Relaxed point defects in Al2HfO5 (Cmcm)

Each is one defect in a periodic cell, named by the atoms that it adds and removes. Nearby atoms may have rearranged, and its site needn't be the most stable one. Unless it was free, the lattice is the bulk crystal's, which may come from another functional.

Si in place of one Al atom (Al19Hf10O50Si, charge +1), loosely relaxed in r2SCAN:
80
Lattice="0 -9.5151 0 0 0 10.2164 -9.086 -4.7576 0" pbc="T T T"
Si -9.076 -13.049 0.296
Al -7.287 -8.248 0.429
Al -1.78 -3.487 0.436
Al -3.661 -8.232 0.541
Al -5.423 -3.472 0.546
O -7.467 -12.541 0.645
O -1.601 -7.781 0.638
O -5.512 -7.738 0.634
O -3.566 -2.982 0.628
O -9.07 -7.681 0.674
O -7.341 -9.93 1.113
O -1.73 -5.176 1.106
O -9.075 -5.065 1.087
O -3.589 -9.93 1.151
O -5.487 -5.17 1.164
O -5.475 -12.129 2.318
O -3.598 -7.374 2.316
Hf -7.28 -11.289 2.549
Hf -3.637 -11.315 2.539
Hf -1.791 -6.536 2.541
Hf -5.429 -6.553 2.556
Hf -9.081 -6.504 2.554
O -1.802 -2.599 2.649
O -7.267 -7.351 2.676
O -9.076 -12.081 2.817
O -7.194 -9.888 3.934
O -3.667 -9.892 3.948
O -9.08 -5.12 3.942
O -1.873 -5.128 3.922
O -5.401 -5.141 3.967
O -3.686 -2.937 4.443
O -7.191 -12.445 4.498
O -9.083 -7.68 4.482
O -5.382 -7.696 4.457
O -1.878 -7.688 4.483
Al -9.079 -12.93 4.557
Al -7.247 -8.181 4.572
Al -1.826 -3.425 4.568
Al -3.626 -8.248 4.717
Al -5.439 -3.496 4.726
Al -1.851 -6.032 5.55
Al -7.218 -10.796 5.571
Al -3.645 -10.81 5.553
Al -9.082 -6.055 5.585
Al -5.422 -6.062 5.587
O -9.085 -11.304 5.729
O -7.229 -6.561 5.74
O -1.853 -1.804 5.742
O -5.416 -11.335 5.821
O -3.636 -6.577 5.817
O -9.083 -13.873 6.23
O -7.237 -9.116 6.227
O -1.841 -4.358 6.222
O -3.629 -9.162 6.31
O -5.431 -4.403 6.321
Hf -9.08 -12.439 7.557
Hf -7.259 -7.725 7.63
O -9.08 -6.865 7.628
Hf -1.815 -2.97 7.633
O -7.256 -11.64 7.697
Hf -3.625 -7.756 7.715
O -1.815 -6.889 7.735
Hf -5.443 -2.995 7.722
O -5.434 -6.912 7.77
O -3.635 -2.164 7.83
O -9.072 -13.879 9.033
O -7.313 -9.146 9.021
O -1.75 -4.388 9.023
O -3.637 -9.152 9.104
O -5.45 -4.394 9.11
O -9.072 -11.41 9.531
O -7.293 -6.579 9.556
O -1.768 -1.821 9.568
O -5.5 -11.379 9.667
Al -3.611 -10.862 9.715
Al -7.283 -10.827 9.683
O -3.587 -6.621 9.664
Al -9.075 -6.099 9.679
Al -5.46 -6.096 9.731
Al -1.789 -6.075 9.673

Si in place of one Al atom (Al19Hf10O50Si, charge -1), loosely relaxed in r2SCAN:
80
Lattice="0 -9.5151 0 0 0 10.2164 -9.086 -4.7576 0" pbc="T T T"
Al -7.297 -8.266 0.408
Al -1.766 -3.5 0.414
Si -9.083 -12.813 0.523
O -7.254 -12.54 0.485
Al -3.676 -8.223 0.507
O -1.843 -7.778 0.461
Al -5.412 -3.45 0.525
O -5.538 -7.722 0.629
O -3.539 -2.974 0.611
O -9.061 -7.669 0.714
O -7.31 -9.936 1.071
O -3.59 -9.93 1.127
O -1.772 -5.183 1.067
O -5.48 -5.161 1.17
O -9.076 -5.038 1.235
O -5.499 -12.149 2.326
O -3.571 -7.401 2.346
Hf -7.44 -11.4 2.418
Hf -1.622 -6.654 2.407
Hf -3.689 -11.317 2.52
Hf -5.375 -6.558 2.566
Hf -9.077 -6.506 2.627
O -7.241 -7.324 2.701
O -1.826 -2.574 2.668
O -9.071 -11.655 3.46
O -7.12 -9.921 3.846
O -1.934 -5.164 3.834
O -3.686 -9.909 3.934
O -5.379 -5.169 3.985
O -9.083 -5.107 4.016
O -3.711 -2.946 4.431
O -7.163 -12.515 4.549
Al -7.225 -8.22 4.505
O -1.883 -7.763 4.526
O -5.363 -7.712 4.46
Al -1.852 -3.47 4.497
O -0.004 -2.966 4.461
Al -9.077 -12.932 4.724
Al -3.617 -8.259 4.683
Al -5.437 -3.523 4.714
Al -7.226 -10.812 5.445
Al -1.832 -6.051 5.429
Al -3.656 -10.821 5.541
Al -9.084 -6.09 5.629
Al -5.415 -6.095 5.625
O -7.229 -6.577 5.677
O -1.875 -1.823 5.693
O -5.43 -11.33 5.841
O -3.602 -6.577 5.81
O -9.077 -11.31 5.904
O -7.241 -9.149 6.171
O -1.845 -4.388 6.167
O -9.083 -13.906 6.339
O -3.638 -9.171 6.29
O -5.405 -4.41 6.322
O -9.084 -6.926 7.425
Hf -7.279 -7.759 7.568
O -5.473 -6.918 7.595
Hf -1.8 -3.005 7.577
Hf -9.081 -12.447 7.692
Hf -3.648 -7.746 7.683
Hf -5.419 -2.982 7.713
O -7.234 -11.696 7.84
O -1.84 -6.943 7.849
O -3.591 -2.162 7.784
O -7.29 -9.14 8.993
O -1.767 -4.386 8.994
O -3.695 -9.148 9.065
O -5.41 -4.393 9.088
O -9.079 -13.796 9.219
O -9.08 -11.318 9.544
O -7.326 -6.56 9.516
O -1.712 -1.809 9.541
O -5.397 -11.334 9.612
Al -7.232 -10.856 9.644
O -3.713 -6.574 9.582
Al -1.854 -6.099 9.636
Al -3.582 -10.845 9.689
Al -5.495 -6.059 9.76
Al -9.07 -5.976 9.856

Si in place of one Al atom (Al19Hf10O50Si, charge -3), loosely relaxed in r2SCAN:
80
Lattice="0 -9.5151 0 0 0 10.2164 -9.086 -4.7576 0" pbc="T T T"
Al -3.908 -8.302 0.258
O -2.326 -7.638 0.435
Al -7.315 -8.162 0.637
Al -1.799 -3.609 0.581
Al -5.411 -3.373 0.65
O -3.577 -2.949 0.586
O -0.031 -2.933 0.604
Si -8.907 -13.142 0.665
O -7.3 -12.466 0.745
O -5.503 -7.645 0.738
O -3.845 -9.915 1.005
O -1.726 -5.338 1.078
O -8.629 -5.239 1.119
O -7.323 -9.876 1.25
O -5.407 -5.101 1.254
Hf -1.676 -6.952 2.302
O -5.38 -12.13 2.502
Hf -3.338 -11.141 2.457
O -1.811 -3.048 2.48
O -7.296 -7.405 2.601
Hf -0.259 -1.663 2.579
Hf -7.172 -11.255 2.691
Hf -5.456 -6.548 2.655
O -3.652 -7.37 2.807
O -8.931 -11.94 3.141
O -1.795 -5.365 3.784
O -3.775 -9.872 3.902
O -8.98 -5.092 4.003
O -5.45 -5.111 4.028
O -7.153 -9.859 4.063
Al -1.829 -3.696 4.318
O -3.516 -2.907 4.428
O -0.134 -2.911 4.431
Al -3.63 -8.163 4.54
O -1.794 -7.836 4.524
O -5.516 -7.656 4.545
O -7.101 -12.428 4.649
Al -7.345 -8.144 4.596
Al -9.02 -12.911 4.691
Al -5.322 -3.427 4.676
Al -1.801 -6.111 5.4
Al -3.568 -10.749 5.481
Al -5.491 -6.077 5.642
Al -0.065 -1.241 5.588
Al -7.194 -10.831 5.699
O -7.401 -6.56 5.735
O -3.583 -6.543 5.717
O -5.283 -11.305 5.832
O -0.03 -6.556 5.824
O -1.836 -1.626 5.971
O -1.818 -4.374 6.112
O -3.639 -9.099 6.185
O -7.371 -9.127 6.299
O -5.34 -4.382 6.322
O -9.033 -13.871 6.351
O -5.528 -6.934 7.323
O -7.227 -11.636 7.475
Hf -3.698 -7.687 7.563
Hf -1.82 -3.004 7.615
Hf -9.075 -12.401 7.715
Hf -7.277 -7.753 7.686
Hf -5.462 -2.992 7.72
O -1.859 -6.951 7.845
O -9.081 -6.93 7.815
O -3.642 -2.254 7.922
O -3.892 -9.174 8.892
O -1.868 -4.38 9.061
O -9.009 -13.795 9.233
O -7.186 -9.08 9.168
O -5.622 -4.31 9.176
O -3.922 -6.468 9.305
O -9.016 -11.157 9.39
O -7.222 -6.556 9.545
O -1.796 -1.675 9.511
O -5.551 -11.334 9.634
Al -3.64 -10.875 9.628
Al -1.901 -6.136 9.626
Al -9.075 -6.108 9.672
Al -7.301 -10.744 9.856
Al -5.534 -5.947 9.869

Si in place of one Al atom (Al19Hf10O50Si, charge -2, atomic moments summing to 0.6 μB), loosely relaxed in r2SCAN:
80
Lattice="0 -9.5151 0 0 0 10.2164 -9.086 -4.7576 0" pbc="T T T"
Al -3.893 -8.31 0.283
O -2.335 -7.602 0.465
Al -1.798 -3.547 0.494
Al -7.291 -8.171 0.583
Al -5.435 -3.386 0.612
O -3.596 -2.969 0.582
O -0.004 -2.951 0.617
Si -8.912 -13.139 0.652
O -7.304 -12.462 0.736
O -5.493 -7.651 0.739
O -3.817 -9.927 1.025
O -1.743 -5.265 1.068
O -8.677 -5.242 1.121
O -7.319 -9.867 1.239
O -5.415 -5.099 1.253
Hf -1.682 -6.856 2.304
O -5.38 -12.084 2.438
Hf -3.471 -11.245 2.465
O -1.812 -2.934 2.535
O -7.293 -7.358 2.592
Hf -0.127 -1.765 2.581
Hf -7.182 -11.235 2.685
Hf -5.44 -6.532 2.658
O -3.639 -7.352 2.812
O -8.939 -11.909 3.144
O -1.802 -5.307 3.793
O -3.697 -9.886 3.887
O -9.034 -5.109 3.974
O -5.456 -5.114 4.042
O -7.136 -9.862 4.067
Al -1.828 -3.646 4.39
O -3.566 -2.929 4.43
O -0.089 -2.942 4.45
Al -3.617 -8.167 4.538
O -1.793 -7.812 4.5
O -5.51 -7.668 4.54
O -7.103 -12.44 4.635
Al -9.032 -12.914 4.672
Al -7.323 -8.168 4.65
Al -5.345 -3.456 4.746
Al -1.802 -6.103 5.397
Al -3.58 -10.753 5.484
Al -0.055 -1.239 5.575
Al -7.21 -10.84 5.705
O -7.392 -6.557 5.745
O -3.581 -6.552 5.718
Al -5.477 -6.089 5.656
O -5.296 -11.312 5.839
O -0.03 -6.56 5.817
O -1.833 -1.696 5.876
O -1.822 -4.382 6.128
O -3.625 -9.108 6.182
O -9.056 -13.869 6.328
O -7.369 -9.132 6.309
O -5.346 -4.395 6.354
O -5.524 -6.954 7.331
O -7.233 -11.648 7.485
Hf -3.688 -7.698 7.57
Hf -1.82 -3.011 7.602
Hf -7.288 -7.742 7.684
Hf 0 -7.651 7.708
Hf -5.454 -2.978 7.732
O -1.858 -6.953 7.838
O -0.015 -2.148 7.819
O -3.624 -2.227 7.915
O -3.855 -9.177 8.914
O -1.861 -4.384 9.023
O -7.187 -9.088 9.147
O -9.037 -13.808 9.221
O -5.628 -4.313 9.169
O -3.911 -6.463 9.3
O -9.029 -11.179 9.403
O -7.214 -6.567 9.549
O -5.55 -11.335 9.627
Al -3.646 -10.875 9.641
Al -1.912 -6.122 9.622
O -1.791 -1.751 9.605
Al -9.063 -6.106 9.679
Al -7.31 -10.747 9.841
Al -5.521 -5.95 9.863

Si in place of one Al atom (Al19Hf10O50Si, atomic moments summing to 0.6 μB), loosely relaxed in r2SCAN:
80
Lattice="0 -9.5151 0 0 0 10.2164 -9.086 -4.7576 0" pbc="T T T"
Si -9.083 -12.91 0.375
Al -7.297 -8.241 0.432
Al -1.78 -3.484 0.428
Al -3.65 -8.213 0.527
O -1.722 -7.788 0.543
Al -5.439 -3.454 0.531
O -7.361 -12.543 0.553
O -5.522 -7.719 0.618
O -3.56 -2.963 0.614
O -9.078 -7.656 0.705
O -7.297 -9.918 1.092
O -3.592 -9.92 1.139
O -5.49 -5.161 1.15
O -1.784 -5.164 1.08
O -9.083 -4.999 1.176
O -5.507 -12.122 2.306
O -3.574 -7.365 2.303
Hf -7.371 -11.336 2.498
Hf -3.677 -11.313 2.525
Hf -5.401 -6.552 2.539
Hf -1.702 -6.585 2.483
Hf -9.08 -6.49 2.603
O -7.26 -7.333 2.671
O -1.816 -2.575 2.661
O -9.077 -12.198 3.067
O -7.244 -9.916 3.901
O -3.675 -9.895 3.94
O -1.829 -5.155 3.881
O -9.084 -5.16 4.033
O -5.399 -5.143 3.957
O -5.376 -7.708 4.432
O -3.7 -2.949 4.42
Al -7.246 -8.203 4.543
O -9.085 -7.713 4.484
O -1.903 -7.708 4.537
Al -1.834 -3.446 4.534
O -7.173 -12.466 4.558
Al -9.083 -12.975 4.672
Al -3.632 -8.251 4.709
Al -5.441 -3.498 4.718
Al -7.22 -10.814 5.535
Al -3.649 -10.81 5.543
Al -1.856 -6.049 5.505
Al -9.084 -6.1 5.643
Al -5.426 -6.061 5.573
O -7.209 -6.578 5.714
O -1.878 -1.822 5.716
O -5.406 -11.323 5.829
O -3.653 -6.566 5.825
O -0.005 -6.558 5.781
O -7.217 -9.133 6.204
O -1.866 -4.375 6.194
O -3.643 -9.161 6.303
O -0.003 -9.145 6.31
O -5.422 -4.403 6.314
O -9.084 -6.899 7.476
Hf -9.082 -12.429 7.615
Hf -7.267 -7.736 7.607
Hf -1.814 -2.982 7.605
O -7.249 -11.644 7.734
Hf -3.644 -7.741 7.706
Hf -5.435 -2.981 7.711
O -5.461 -6.908 7.765
O -1.83 -6.897 7.777
O -3.617 -2.158 7.817
O -7.327 -9.132 9.013
O -1.748 -4.376 9.007
O -9.077 -13.827 9.118
O -3.655 -9.143 9.086
O -5.439 -4.385 9.092
O -9.077 -11.352 9.521
O -7.334 -6.559 9.544
O -5.459 -11.347 9.628
O -3.636 -6.589 9.626
O -1.737 -1.802 9.55
Al -7.257 -10.822 9.671
Al -3.604 -10.846 9.702
Al -5.477 -6.082 9.717
Al -1.825 -6.071 9.657
Al -9.08 -6.013 9.802

Si in place of one Al atom (Al19Hf10O50Si, charge +1), loosely relaxed in HSE06:
80
Lattice="0 -9.5151 0 0 0 10.2164 -9.086 -4.7576 0" pbc="T T T"
Si -9.073 -13.055 0.288
Al -7.304 -8.257 0.405
Al -1.767 -3.497 0.41
Al -3.695 -8.233 0.539
Al -5.392 -3.475 0.543
O -5.539 -7.737 0.633
O -3.541 -2.98 0.626
O -7.512 -12.532 0.681
O -1.553 -7.771 0.667
O -9.072 -7.684 0.698
O -7.348 -9.927 1.107
O -3.587 -9.928 1.145
O -1.724 -5.173 1.097
O -9.078 -5.073 1.084
O -5.487 -5.171 1.153
O -5.469 -12.115 2.265
O -3.602 -7.36 2.262
Hf -7.275 -11.289 2.543
Hf -3.64 -11.31 2.533
Hf -5.429 -6.548 2.546
Hf -1.793 -6.536 2.529
Hf -9.078 -6.496 2.564
O -7.267 -7.327 2.717
O -1.802 -2.573 2.689
O -9.078 -12.042 2.889
O -7.17 -9.882 3.928
O -3.678 -9.885 3.944
O -9.083 -5.107 3.948
O -1.898 -5.12 3.911
O -5.385 -5.132 3.958
O -5.359 -7.684 4.443
O -3.706 -2.927 4.426
O -7.16 -12.431 4.493
O -9.085 -7.672 4.496
O -1.91 -7.673 4.475
Al -9.082 -12.913 4.567
Al -7.243 -8.176 4.568
Al -1.831 -3.418 4.565
Al -3.63 -8.253 4.736
Al -5.434 -3.497 4.74
Al -3.652 -10.805 5.533
Al -1.871 -6.027 5.529
Al -7.197 -10.794 5.558
Al -9.08 -6.055 5.582
Al -5.413 -6.055 5.558
O -7.206 -6.568 5.743
O -0.004 -6.551 5.723
O -1.874 -1.812 5.746
O -5.398 -11.332 5.855
O -3.649 -6.574 5.857
O -7.228 -9.119 6.219
O -0.002 -9.122 6.229
O -1.848 -4.361 6.213
O -3.63 -9.166 6.313
O -5.424 -4.408 6.32
Hf -9.078 -12.435 7.552
Hf -7.259 -7.728 7.624
O -9.082 -6.882 7.599
Hf -1.815 -2.974 7.627
O -7.252 -11.652 7.687
Hf -3.627 -7.759 7.728
O -1.819 -6.904 7.749
Hf -5.445 -2.999 7.73
O -5.437 -6.935 7.843
O -3.632 -2.188 7.887
O -9.072 -13.878 9.033
O -7.321 -9.156 9.012
O -1.746 -4.398 9.012
O -3.642 -9.165 9.108
O -5.445 -4.406 9.111
O -9.067 -11.403 9.489
O -7.317 -6.589 9.547
O -1.747 -1.832 9.557
O -5.516 -11.399 9.669
Al -3.598 -10.873 9.711
Al -7.294 -10.834 9.683
O -3.574 -6.64 9.672
Al -9.076 -6.094 9.693
Al -5.474 -6.109 9.721
Al -1.776 -6.086 9.667

Si in place of one Al atom (Al19Hf10O50Si, atomic moments summing to 0.6 μB), loosely relaxed in HSE06:
80
Lattice="0 -9.5151 0 0 0 10.2164 -9.086 -4.7576 0" pbc="T T T"
Si -9.071 -13.051 0.312
Al -7.306 -8.242 0.418
Al -3.759 -8.202 0.539
Al -5.394 -3.463 0.527
Al -1.75 -3.444 0.518
O -5.578 -7.709 0.61
O -1.536 -7.701 0.627
O -3.568 -2.937 0.574
O -7.516 -12.52 0.711
O -9.021 -7.661 0.686
O -3.616 -9.902 1.123
O -1.717 -5.159 1.113
O -5.356 -5.143 1.11
O -0.075 -0.269 1.096
O -7.345 -9.912 1.175
O -3.657 -7.331 2.24
O -5.46 -12.104 2.277
Hf -3.604 -11.311 2.494
Hf -5.578 -6.521 2.537
Hf -1.84 -6.545 2.518
O -1.758 -2.568 2.474
Hf -7.275 -11.314 2.603
Hf -8.919 -6.509 2.588
O -7.255 -7.601 2.884
O -0.014 -7.3 2.878
O -3.648 -9.883 3.912
O -1.89 -5.119 3.904
O -7.169 -9.972 4.019
O -9.076 -5.136 3.983
O -5.412 -5.137 3.96
O -3.657 -2.944 4.348
O -1.931 -7.682 4.439
O -7.175 -12.478 4.522
O -5.349 -7.685 4.489
O -0.034 -2.931 4.528
Al -7.233 -8.247 4.61
Al -0.02 -8.184 4.568
Al -1.826 -3.435 4.589
Al -3.642 -8.247 4.708
Al -5.407 -3.5 4.716
Al -3.629 -10.789 5.49
Al -1.872 -6.025 5.504
Al -7.199 -10.862 5.647
Al -5.407 -6.071 5.556
Al -0.008 -1.333 5.624
O -0.069 -6.572 5.715
O -5.332 -11.363 5.8
O -7.198 -6.577 5.76
O -1.91 -1.825 5.751
O -3.62 -6.569 5.863
O -0.058 -9.134 6.246
O -1.874 -4.373 6.232
O -3.619 -9.16 6.295
O -7.219 -9.147 6.262
O -5.365 -4.41 6.306
O -7.248 -11.684 7.433
O -0.009 -2.157 7.474
Hf -7.262 -7.719 7.63
Hf -0.001 -7.68 7.552
Hf -3.624 -7.748 7.717
Hf -5.44 -2.99 7.7
Hf -1.817 -2.986 7.653
O -5.432 -6.929 7.82
O -1.814 -6.909 7.819
O -3.633 -2.185 7.927
O -9.041 -13.859 9.047
O -7.314 -9.151 9.041
O -3.672 -9.148 9.097
O -5.506 -4.382 9.077
O -1.727 -4.367 9.059
O -9.003 -11.372 9.455
O -7.332 -6.552 9.481
O -5.577 -11.393 9.634
O -1.717 -1.805 9.554
Al -3.588 -10.854 9.694
O -3.591 -6.628 9.658
Al -5.47 -6.076 9.713
Al -1.766 -6.069 9.674
Al -7.3 -10.791 9.797
Al -9.067 -6.058 9.777

Si in place of one Al atom (Al19Hf10O50Si, charge -1), relaxed in HSE06:
80
Lattice="0 -9.5151 0 0 0 10.2164 -9.086 -4.7576 0" pbc="T T T"
Al -7.304 -8.271 0.386
Al -1.757 -3.507 0.395
Si -9.078 -12.804 0.508
O -7.262 -12.54 0.488
Al -3.677 -8.217 0.513
O -1.835 -7.776 0.47
Al -5.411 -3.447 0.529
O -5.56 -7.716 0.635
O -3.52 -2.968 0.614
O -9.059 -7.662 0.733
O -7.319 -9.935 1.061
O -3.583 -9.927 1.129
O -1.763 -5.181 1.06
O -5.49 -5.157 1.176
O -9.071 -5.026 1.238
O -5.499 -12.126 2.284
O -3.575 -7.379 2.303
Hf -7.436 -11.396 2.404
Hf -1.625 -6.656 2.396
Hf -3.691 -11.312 2.519
Hf -5.375 -6.552 2.57
Hf -9.076 -6.499 2.636
O -7.24 -7.3 2.74
O -1.827 -2.55 2.698
O -9.069 -11.681 3.449
O -7.128 -9.916 3.835
O -1.924 -5.159 3.822
O -3.695 -9.907 3.939
O -5.369 -5.168 3.994
O -9.085 -5.102 4.02
O -3.728 -2.941 4.422
O -7.15 -12.505 4.545
Al -7.224 -8.213 4.498
O -1.897 -7.753 4.509
O -5.344 -7.707 4.457
Al -1.855 -3.463 4.489
O -0.008 -2.956 4.464
Al -9.078 -12.93 4.727
Al -3.615 -8.267 4.707
Al -5.438 -3.53 4.74
Al -7.219 -10.809 5.421
Al -1.837 -6.046 5.405
Al -3.663 -10.821 5.536
Al -5.406 -6.098 5.628
Al 0 -1.335 5.63
O -7.219 -6.583 5.678
O -1.892 -1.829 5.696
O -3.593 -6.581 5.833
O -9.083 -11.314 5.905
O -5.429 -11.335 5.865
O -7.238 -9.154 6.159
O -1.85 -4.39 6.155
O -3.635 -9.177 6.301
O 0 -9.15 6.339
O -5.403 -4.416 6.336
O -9.084 -6.943 7.391
Hf -7.279 -7.76 7.554
O -5.474 -6.936 7.596
Hf -1.799 -3.008 7.567
Hf -9.082 -12.449 7.689
Hf -3.651 -7.75 7.696
Hf -5.418 -2.985 7.727
O -3.589 -2.181 7.803
O -7.235 -11.712 7.867
O -1.84 -6.96 7.882
O -7.298 -9.144 8.98
O -1.759 -4.391 8.985
O -3.695 -9.152 9.073
O -5.411 -4.397 9.098
O -9.078 -13.793 9.223
O -9.079 -11.327 9.543
O -7.339 -6.566 9.5
O -1.696 -1.814 9.527
O -5.393 -11.339 9.613
Al -7.231 -10.86 9.637
O -3.723 -6.583 9.586
Al -1.852 -6.105 9.636
Al -3.575 -10.847 9.696
Al -5.503 -6.06 9.772
Al -9.069 -5.968 9.871

Si in place of one Al atom (Al19Hf10O50Si, charge -2, atomic moments summing to 0.5 μB), loosely relaxed in HSE06:
80
Lattice="0 -9.5151 0 0 0 10.2164 -9.086 -4.7576 0" pbc="T T T"
Al -3.901 -8.317 0.278
O -2.359 -7.582 0.482
Al -1.795 -3.548 0.483
Si -8.918 -13.138 0.649
Al -7.289 -8.17 0.585
Al -5.436 -3.382 0.615
O -3.59 -2.966 0.582
O -0.003 -2.946 0.622
O -7.313 -12.46 0.755
O -5.493 -7.65 0.757
O -3.815 -9.929 1.021
O -1.723 -5.26 1.071
O -8.673 -5.237 1.123
O -7.322 -9.864 1.243
O -5.407 -5.097 1.258
Hf -1.684 -6.849 2.308
O -5.374 -12.058 2.408
Hf -3.464 -11.247 2.46
O -1.813 -2.926 2.545
O -7.299 -7.342 2.586
Hf -0.132 -1.767 2.574
Hf -7.182 -11.236 2.684
Hf -5.444 -6.527 2.661
O -3.641 -7.33 2.826
O -8.938 -11.917 3.128
O -1.804 -5.309 3.788
O -3.687 -9.886 3.881
O -9.045 -5.111 3.966
O -5.459 -5.11 4.047
O -7.136 -9.859 4.064
Al -1.829 -3.649 4.385
O -3.569 -2.926 4.419
O -0.092 -2.942 4.44
Al -3.615 -8.164 4.537
O -1.792 -7.803 4.488
O -5.52 -7.659 4.539
O -7.092 -12.427 4.62
Al -9.039 -12.915 4.667
Al -7.327 -8.17 4.659
Al -5.341 -3.461 4.766
Al -1.802 -6.099 5.389
Al -3.575 -10.748 5.477
Al -0.062 -1.234 5.564
Al -7.207 -10.839 5.704
O -3.574 -6.556 5.724
Al -5.48 -6.09 5.658
O -7.406 -6.566 5.752
O -0.036 -6.565 5.815
O -5.284 -11.32 5.85
O -1.834 -1.696 5.894
O -1.821 -4.378 6.125
O -3.622 -9.105 6.178
O -9.058 -13.871 6.32
O -7.371 -9.135 6.312
O -5.35 -4.398 6.362
O -5.527 -6.97 7.318
O -7.232 -11.668 7.463
Hf -3.689 -7.701 7.571
Hf -1.819 -3.014 7.606
Hf -9.083 -12.415 7.707
Hf -7.288 -7.747 7.687
Hf -5.454 -2.98 7.739
O -0.013 -2.17 7.841
O -1.856 -6.98 7.863
O -3.623 -2.245 7.931
O -3.849 -9.18 8.91
O -1.863 -4.391 9.021
O -7.178 -9.083 9.149
O -9.036 -13.805 9.218
O -5.632 -4.309 9.174
O -3.925 -6.469 9.285
O -9.012 -11.173 9.382
O -7.208 -6.571 9.548
O -5.56 -11.34 9.625
Al -3.637 -10.877 9.641
Al -1.905 -6.124 9.627
O -1.787 -1.76 9.594
Al -9.063 -6.106 9.682
Al -7.313 -10.74 9.849
Al -5.521 -5.944 9.87

Si in place of one Al atom (Al19Hf10O50Si, charge -3), loosely relaxed in HSE06:
80
Lattice="0 -9.5151 0 0 0 10.2164 -9.086 -4.7576 0" pbc="T T T"
Al -3.913 -8.307 0.256
O -2.341 -7.627 0.446
Al -7.316 -8.161 0.632
Al -1.798 -3.611 0.577
Al -5.411 -3.373 0.648
O -3.574 -2.947 0.584
O -0.03 -2.933 0.606
Si -8.905 -13.145 0.66
O -5.503 -7.643 0.747
O -7.302 -12.458 0.758
O -3.845 -9.918 1.002
O -1.719 -5.337 1.081
O -8.639 -5.239 1.126
O -7.321 -9.873 1.249
O -5.4 -5.101 1.254
Hf -1.676 -6.942 2.307
O -5.378 -12.12 2.492
Hf -3.333 -11.147 2.455
O -1.815 -3.059 2.482
O -7.29 -7.398 2.597
Hf -0.263 -1.674 2.579
Hf -7.163 -11.252 2.69
Hf -5.456 -6.546 2.656
O -3.651 -7.352 2.815
O -8.926 -11.938 3.13
O -1.799 -5.359 3.784
O -3.772 -9.869 3.902
O -8.98 -5.089 3.996
O -5.451 -5.109 4.029
O -7.152 -9.856 4.06
Al -1.829 -3.691 4.325
O -3.516 -2.903 4.428
O -0.136 -2.908 4.432
Al -3.628 -8.161 4.542
O -1.793 -7.822 4.513
O -5.521 -7.647 4.543
O -7.095 -12.418 4.637
Al -7.347 -8.145 4.601
Al -9.022 -12.909 4.685
Al -5.32 -3.429 4.686
Al -1.801 -6.105 5.397
Al -3.565 -10.742 5.479
Al -5.493 -6.076 5.642
Al -0.07 -1.231 5.578
Al -7.193 -10.829 5.695
O -7.411 -6.565 5.74
O -3.577 -6.546 5.723
O -5.277 -11.313 5.838
O -0.036 -6.561 5.825
O -1.835 -1.632 5.978
O -1.817 -4.371 6.115
O -3.636 -9.093 6.186
O -9.04 -13.864 6.345
O -7.369 -9.13 6.299
O -5.345 -4.383 6.325
O -5.53 -6.943 7.317
O -7.228 -11.652 7.462
Hf -3.698 -7.686 7.564
Hf -1.82 -3.003 7.622
Hf -9.076 -12.404 7.713
Hf -7.279 -7.757 7.686
Hf -5.463 -2.995 7.722
O -9.082 -6.946 7.827
O -1.857 -6.969 7.86
O -3.644 -2.267 7.929
O -3.886 -9.174 8.89
O -1.87 -4.385 9.062
O -9.016 -13.795 9.229
O -7.181 -9.077 9.165
O -5.621 -4.308 9.174
O -3.929 -6.477 9.3
O -9.007 -11.165 9.381
O -7.217 -6.56 9.54
O -1.795 -1.685 9.503
O -5.558 -11.341 9.629
Al -3.636 -10.877 9.629
Al -1.894 -6.138 9.632
Al -9.077 -6.11 9.677
Al -7.303 -10.738 9.856
Al -5.534 -5.943 9.87
